Relaxed structures: Zn0.0625Cd0.9375Se/Hg0.1875Cd0.3125Mg0.5Se on Zn0.375Cd0.625Se(001)

Each layer is strained to the substrate's lattice, and an alloy is one quasirandom cell.

Bulk Zn0.0625Cd0.9375Se, strained in its (001) plane (Zn0.0625Cd0.9375Se), relaxed in r2SCAN+rVV10:
{"group": "P-4m2", "cell": {"a": 8.4, "c": 12.596}, "sites": [["Cd", "1b", 0.5, 0.5, 0], ["Cd", "1c", 0.5, 0.5, 0.5], ["Cd", "1d", 0, 0, 0.5], ["Cd", "2g", 0, 0.5, 0.5005], ["Cd", "2g", 0, 0.5, 0.9994], ["Cd", "8l", 0.2462, 0.248, 0.753], ["Se", "4j", 0, 0.2365, 0.8838], ["Se", "4j", 0, 0.2499, 0.3746], ["Se", "4k", 0.2491, 0.5, 0.6276], ["Se", "4k", 0.25, 0.5, 0.125], ["Zn", "1a", 0, 0, 0]]}

Bulk Hg0.1875Cd0.3125Mg0.5Se, strained in its (001) plane (5 Cd, 3 Hg, 8 Mg and 16 Se atoms), relaxed in r2SCAN+rVV10:
32
Lattice="8.4004 0 0 0 8.4004 0 0 0 12.3229" pbc="T T T"
Cd 4.214 0.018 0.782
Hg 8.38 0.026 0.806
Mg 4.224 4.179 0.798
Cd 8.389 4.191 0.825
Se 2.165 4.126 2.316
Se 2.118 0.035 2.39
Se 6.276 0.012 2.441
Se 6.245 4.214 2.371
Mg 2.127 2.102 3.887
Mg 6.299 2.132 3.872
Cd 2.132 6.258 3.884
Mg 6.295 6.295 3.875
Se 0.008 2.192 5.321
Se 4.213 2.109 5.381
Se 8.356 6.224 5.386
Se 4.27 6.287 5.45
Mg 4.215 0.019 6.865
Hg 8.388 0.026 6.891
Mg 4.201 4.175 6.91
Mg 8.378 4.183 6.935
Se 2.175 0.019 8.413
Se 6.284 4.105 8.401
Se 2.096 4.203 8.364
Se 6.225 0.061 8.454
Cd 2.115 2.127 10.004
Mg 6.275 2.101 9.994
Cd 2.11 6.298 9.97
Hg 6.264 6.27 9.962
Se 8.344 2.127 11.494
Se 0.001 6.292 11.549
Se 4.255 2.156 11.557
Se 4.173 6.246 11.617

A superlattice of the two layers (30 Cd, 4 Hg, 12 Mg, 48 Se and 2 Zn atoms), relaxed in r2SCAN:
96
Lattice="8.4004 0 0 0 8.4004 0 0 0 37.3778" pbc="T T T"
Cd 8.395 4.186 0.744
Cd 4.207 0.014 0.757
Zn 8.399 0.004 0.761
Cd 4.207 4.185 0.756
Se 1.993 0.002 2.215
Se 6.414 0.008 2.229
Se 2.1 4.198 2.326
Se 6.303 4.192 2.342
Cd 2.085 2.068 3.874
Cd 6.32 2.067 3.891
Cd 2.086 6.332 3.869
Cd 6.319 6.333 3.873
Se 0.007 2.099 5.495
Se 4.198 2.092 5.465
Se 0.003 6.302 5.485
Se 4.2 6.308 5.458
Cd 0.002 4.203 7.082
Cd 4.2 4.202 7.074
Cd 0.002 8.397 7.077
Cd 4.2 8.399 7.069
Se 2.101 0 8.663
Se 6.302 0 8.661
Se 2.094 4.201 8.689
Se 6.309 4.201 8.688
Cd 2.067 2.084 10.275
Cd 6.335 2.084 10.275
Cd 2.067 6.317 10.275
Cd 6.335 6.317 10.275
Se 4.201 2.1 11.817
Se 4.201 6.301 11.815
Se 0.001 1.986 11.933
Se 0.001 6.416 11.932
Zn 0.001 0 13.406
Cd 0.003 4.202 13.388
Cd 4.199 4.202 13.396
Cd 4.198 8.399 13.405
Se 1.992 -0.001 14.874
Se 6.409 8.395 14.867
Se 2.101 4.205 14.98
Se 6.301 4.206 14.973
Cd 2.094 2.069 16.523
Cd 6.308 2.068 16.508
Cd 2.092 6.335 16.532
Cd 6.31 6.333 16.526
Se 4.208 2.129 18.112
Se 8.394 2.111 18.114
Se 4.203 6.276 18.126
Se 8.398 6.3 18.133
Mg 4.215 4.197 19.633
Cd 4.211 0.007 19.683
Hg 8.384 0.015 19.742
Cd 8.389 4.199 19.732
Se 2.185 4.136 21.198
Se 6.217 4.205 21.242
Se 2.13 0.037 21.311
Se 6.265 0.005 21.352
Mg 2.125 2.122 22.778
Mg 6.274 2.136 22.764
Cd 2.137 6.252 22.79
Mg 6.284 6.274 22.758
Se 8.397 2.201 24.2
Se 4.203 2.106 24.281
Se 8.346 6.221 24.27
Se 4.279 6.285 24.349
Mg 4.212 0.013 25.764
Hg 8.38 0.032 25.775
Mg 4.214 4.177 25.796
Mg 8.389 4.188 25.819
Se 2.109 4.201 27.241
Se 2.172 0.011 27.304
Se 6.295 4.098 27.283
Se 6.218 0.065 27.352
Hg 6.26 6.261 28.85
Cd 2.135 2.128 28.889
Mg 6.279 2.108 28.889
Cd 2.122 6.286 28.864
Se 8.353 2.131 30.367
Se 0.002 6.281 30.431
Se 4.266 2.183 30.463
Se 4.178 6.227 30.528
Cd 4.219 0.024 31.984
Hg 8.379 0.025 31.995
Cd 8.384 4.183 32.033
Mg 4.22 4.181 32.07
Se 6.284 0.009 33.637
Se 2.112 0.061 33.575
Se 2.133 4.131 33.569
Se 6.271 4.197 33.628
Mg 2.07 2.091 35.119
Mg 6.329 2.097 35.109
Cd 2.079 6.3 35.089
Mg 6.337 6.309 35.087
Se 4.201 2.102 36.522
Se 8.398 1.986 36.635
Se 4.263 6.297 36.567
Se 8.356 6.407 36.671
